Relaxed structures: Fm-3m Li2O(111) on P-3m1 SrMg2As2(0001)

7 cells of Li2O(111) on 4 of SrMg2As2(0001), with [3-1-2] along [11-20]; the film is strained by +3.1% and +3.1% in the plane and −1.2% along its normal. The learned potential PET-MAD placed the film on the substrate, for up to three pairs of terminations. DFT then relaxed up to 6 Å on each side of the interface, with the rest of the substrate held and the rest of the film rigid, and the same atoms of each slab alone.

The interface (24 As, 98 Li, 24 Mg, 49 O and 12 Sr atoms), relaxed in r2SCAN+rVV10:
207
Lattice="8.804 0 0 -4.402 7.6245 0 0 0 51.84" pbc="T T F"
Mg 2.197 1.274 6.561
Mg 6.599 1.274 6.561
Mg -0.004 5.087 6.561
Mg 4.398 5.087 6.561
As -0.003 2.544 7.147
As 4.399 2.544 7.147
As -2.204 6.356 7.147
As 2.198 6.356 7.147
Sr 0.001 0.004 9.158
Sr 4.403 0.004 9.158
Sr -2.2 3.816 9.158
Sr 2.202 3.816 9.158
As 2.201 1.271 11.077
As 6.603 1.271 11.077
As 0 5.083 11.077
As 4.402 5.083 11.077
Mg 0 2.542 11.883
Mg 4.402 2.542 11.883
Mg -2.201 6.354 11.883
Mg 2.201 6.354 11.883
Mg 2.201 1.271 13.782
Mg 6.603 1.271 13.782
Mg 0 5.083 13.782
Mg 4.402 5.083 13.782
As 0 2.542 14.588
As 4.402 2.542 14.588
As -2.201 6.354 14.588
As 2.201 6.354 14.588
Sr 0 0 16.527
Sr 4.402 0 16.527
Sr -2.201 3.812 16.527
Sr 2.201 3.812 16.527
As 2.201 1.271 18.465
As 6.603 1.271 18.465
As 0 5.083 18.465
As 4.402 5.083 18.465
Mg 0 2.542 19.272
Mg 4.402 2.542 19.272
Mg -2.201 6.354 19.272
Mg 2.201 6.354 19.272
Mg 2.201 1.271 21.17
Mg 6.603 1.271 21.17
Mg 0 5.083 21.17
Mg 4.402 5.083 21.17
As -0.001 2.543 22
As 4.402 2.534 21.975
As -2.195 6.361 21.974
As 2.192 6.359 21.975
Sr 2.236 3.822 23.869
Sr 6.576 3.845 23.869
Sr 4.39 7.595 23.865
Sr 4.399 0.005 24.014
As 4.399 5.096 25.692
As -0.116 5.118 25.943
As 6.625 1.166 25.967
As 2.284 1.359 25.964
Mg -0.003 2.547 26.161
Mg 4.756 2.826 26.839
Mg 2.248 5.952 26.803
Mg -2.647 6.558 26.857
Li -0.596 6.011 28.322
Li 6.174 0.22 28.415
Li 3.291 1.419 28.373
Li 4.365 5.111 28.384
Li 0.598 0.908 28.516
Li 7.035 2.886 28.509
Li 1.143 3.955 28.496
O 4.963 3.247 28.886
O 2.462 5.592 28.867
O -3.127 6.565 28.9
O 4.386 0.029 29.241
O 7.544 1.212 29.309
O 1.804 2.18 29.305
O -0.565 4.366 29.303
Li 3.138 3.478 29.683
Li -2.374 4.87 29.657
Li 3.654 7.02 29.665
Li 5.505 1.578 29.838
Li 2.496 0.215 29.853
Li -0.009 2.588 29.945
Li 0.743 5.915 29.872
Li 4.39 0.045 31.147
Li 5.036 3.393 31.075
Li 2.573 5.447 31.079
Li -3.236 6.538 31.097
Li 7.498 1.14 31.15
Li 1.876 2.174 31.153
Li -0.62 4.416 31.155
O 3.168 3.682 31.714
O -2.551 4.786 31.718
O 3.753 6.902 31.723
O 2.48 0.353 31.778
O 5.616 1.536 31.774
O -0.012 2.582 31.846
O 0.668 5.854 31.783
Li 0.608 0.76 32.41
Li 3.784 1.878 32.398
Li 6.902 2.95 32.409
Li 1.254 4.033 32.406
Li 4.388 5.119 32.423
Li -1.294 6.222 32.402
Li 1.88 7.273 32.402
Li 2.503 0.403 33.711
Li 5.647 1.492 33.711
Li -0.012 2.582 33.711
Li 3.132 3.671 33.711
Li -2.528 4.76 33.711
Li 0.617 5.849 33.711
Li 3.761 6.938 33.711
O 0.617 0.766 34.361
O 3.761 1.855 34.361
O 6.905 2.945 34.361
O 1.245 4.034 34.361
O 4.39 5.123 34.361
O -1.27 6.212 34.361
O 1.874 7.301 34.361
Li 4.39 0.04 35.012
Li 7.534 1.129 35.012
Li 1.874 2.218 35.012
Li 5.019 3.308 35.012
Li -0.641 4.397 35.012
Li 2.503 5.486 35.012
Li -3.157 6.575 35.012
Li 0.617 0.766 36.313
Li 3.761 1.855 36.313
Li 6.905 2.945 36.313
Li 1.245 4.034 36.313
Li 4.39 5.123 36.313
Li -1.27 6.212 36.313
Li 1.874 7.301 36.313
O 4.39 0.04 36.964
O 7.534 1.129 36.964
O 1.874 2.218 36.964
O 5.019 3.308 36.964
O -0.641 4.397 36.964
O 2.503 5.486 36.964
O -3.157 6.575 36.964
Li 2.503 0.403 37.614
Li 5.647 1.492 37.614
Li -0.012 2.582 37.614
Li 3.132 3.671 37.614
Li -2.528 4.76 37.614
Li 0.617 5.849 37.614
Li 3.761 6.938 37.614
Li 4.39 0.04 38.915
Li 7.534 1.129 38.915
Li 1.874 2.218 38.915
Li 5.019 3.308 38.915
Li -0.641 4.397 38.915
Li 2.503 5.486 38.915
Li -3.157 6.575 38.915
O 2.503 0.403 39.566
O 5.647 1.492 39.566
O -0.012 2.582 39.566
O 3.132 3.671 39.566
O -2.528 4.76 39.566
O 0.617 5.849 39.566
O 3.761 6.938 39.566
Li 0.617 0.766 40.217
Li 3.761 1.855 40.217
Li 6.905 2.945 40.217
Li 1.245 4.034 40.217
Li 4.39 5.123 40.217
Li -1.27 6.212 40.217
Li 1.874 7.301 40.217
Li 2.505 0.404 41.506
Li 5.649 1.493 41.506
Li -0.011 2.582 41.506
Li 3.133 3.671 41.506
Li -2.526 4.761 41.506
Li 0.618 5.85 41.506
Li 3.762 6.939 41.506
O 0.619 0.77 42.147
O 3.763 1.859 42.147
O 6.907 2.948 42.147
O 1.248 4.038 42.147
O 4.392 5.127 42.147
O -1.268 6.216 42.147
O 1.877 7.305 42.147
Li 4.391 0.038 42.789
Li 7.535 1.127 42.789
Li 1.875 2.216 42.789
Li 5.019 3.306 42.789
Li -0.64 4.395 42.789
Li 2.504 5.484 42.789
Li -3.156 6.573 42.789
Li 0.616 0.769 44.084
Li 3.761 1.859 44.084
Li 6.905 2.948 44.084
Li 1.245 4.037 44.084
Li 4.389 5.126 44.084
Li -1.27 6.216 44.084
Li 1.874 7.305 44.084
O 4.392 0.039 44.731
O 7.536 1.129 44.731
O 1.876 2.218 44.731
O 5.021 3.307 44.731
O -0.639 4.396 44.731
O 2.505 5.485 44.731
O -3.155 6.575 44.731
Li 2.503 0.401 45.337
Li 5.648 1.491 45.337
Li -0.012 2.58 45.337
Li 3.132 3.669 45.337
Li -2.527 4.758 45.337
Li 0.617 5.847 45.337
Li 3.761 6.936 45.337

The strained slab of Fm-3m Li2O(111) alone (98 Li and 49 O atoms), relaxed in r2SCAN+rVV10:
147
Lattice="8.804 0 0 -4.402 7.6245 0 0 0 30.24" pbc="T T F"
Li 0.615 0.772 6.726
Li 3.759 1.862 6.726
Li 6.904 2.951 6.726
Li 1.244 4.04 6.726
Li 4.388 5.129 6.726
Li -1.271 6.218 6.726
Li 1.873 7.308 6.726
O 4.388 0.046 7.326
O 7.533 1.135 7.326
O 1.873 2.224 7.326
O 5.017 3.314 7.326
O -0.642 4.403 7.326
O 2.502 5.492 7.326
O -3.158 6.581 7.326
Li 2.502 0.409 7.98
Li 5.646 1.498 7.98
Li -0.014 2.588 7.98
Li 3.131 3.677 7.98
Li -2.529 4.766 7.98
Li 0.615 5.855 7.98
Li 3.76 6.944 7.98
Li 4.388 0.046 9.28
Li 7.532 1.135 9.28
Li 1.873 2.225 9.28
Li 5.017 3.314 9.28
Li -0.643 4.403 9.28
Li 2.502 5.492 9.28
Li -3.158 6.582 9.28
O 2.502 0.409 9.926
O 5.646 1.498 9.926
O -0.014 2.588 9.926
O 3.13 3.677 9.926
O -2.529 4.766 9.926
O 0.615 5.855 9.926
O 3.759 6.944 9.926
Li 0.615 0.772 10.572
Li 3.759 1.862 10.572
Li 6.904 2.951 10.572
Li 1.244 4.04 10.572
Li 4.388 5.129 10.572
Li -1.272 6.218 10.572
Li 1.873 7.308 10.572
Li 2.501 0.409 11.867
Li 5.646 1.499 11.867
Li -0.014 2.588 11.867
Li 3.13 3.677 11.867
Li -2.529 4.766 11.867
Li 0.615 5.855 11.867
Li 3.759 6.945 11.867
O 0.615 0.773 12.518
O 3.759 1.862 12.518
O 6.903 2.951 12.518
O 1.244 4.04 12.518
O 4.388 5.129 12.518
O -1.272 6.218 12.518
O 1.873 7.308 12.518
Li 4.388 0.046 13.168
Li 7.532 1.135 13.168
Li 1.873 2.225 13.168
Li 5.017 3.314 13.168
Li -0.643 4.403 13.168
Li 2.501 5.492 13.168
Li -3.158 6.582 13.168
Li 0.615 0.773 14.469
Li 3.759 1.862 14.469
Li 6.903 2.951 14.469
Li 1.244 4.04 14.469
Li 4.388 5.129 14.469
Li -1.272 6.218 14.469
Li 1.873 7.308 14.469
O 4.388 0.046 15.12
O 7.532 1.135 15.12
O 1.873 2.225 15.12
O 5.017 3.314 15.12
O -0.643 4.403 15.12
O 2.501 5.492 15.12
O -3.158 6.582 15.12
Li 2.501 0.409 15.771
Li 5.646 1.499 15.771
Li -0.014 2.588 15.771
Li 3.13 3.677 15.771
Li -2.529 4.766 15.771
Li 0.615 5.855 15.771
Li 3.759 6.945 15.771
Li 4.388 0.046 17.072
Li 7.532 1.135 17.072
Li 1.873 2.225 17.072
Li 5.017 3.314 17.072
Li -0.643 4.403 17.072
Li 2.501 5.492 17.072
Li -3.158 6.582 17.072
O 2.501 0.409 17.722
O 5.646 1.499 17.722
O -0.014 2.588 17.722
O 3.13 3.677 17.722
O -2.529 4.766 17.722
O 0.615 5.855 17.722
O 3.759 6.945 17.722
Li 0.615 0.773 18.373
Li 3.759 1.862 18.373
Li 6.903 2.951 18.373
Li 1.244 4.04 18.373
Li 4.388 5.129 18.373
Li -1.272 6.218 18.373
Li 1.873 7.308 18.373
Li 2.503 0.41 19.663
Li 5.647 1.499 19.663
Li -0.013 2.588 19.663
Li 3.132 3.678 19.663
Li -2.528 4.767 19.663
Li 0.616 5.856 19.663
Li 3.76 6.945 19.663
O 0.617 0.776 20.303
O 3.762 1.865 20.303
O 6.906 2.955 20.303
O 1.246 4.044 20.303
O 4.39 5.133 20.303
O -1.269 6.222 20.303
O 1.875 7.311 20.303
Li 4.389 0.044 20.946
Li 7.533 1.133 20.946
Li 1.874 2.223 20.946
Li 5.018 3.312 20.946
Li -0.642 4.401 20.946
Li 2.502 5.49 20.946
Li -3.157 6.58 20.946
Li 0.615 0.776 22.241
Li 3.759 1.865 22.241
Li 6.903 2.954 22.241
Li 1.244 4.043 22.241
Li 4.388 5.133 22.241
Li -1.272 6.222 22.241
Li 1.872 7.311 22.241
O 4.39 0.046 22.888
O 7.534 1.135 22.888
O 1.875 2.224 22.888
O 5.019 3.313 22.888
O -0.641 4.402 22.888
O 2.504 5.492 22.888
O -3.156 6.581 22.888
Li 2.502 0.408 23.493
Li 5.646 1.497 23.493
Li -0.014 2.586 23.493
Li 3.131 3.675 23.493
Li -2.529 4.764 23.493
Li 0.615 5.854 23.493
Li 3.76 6.943 23.493
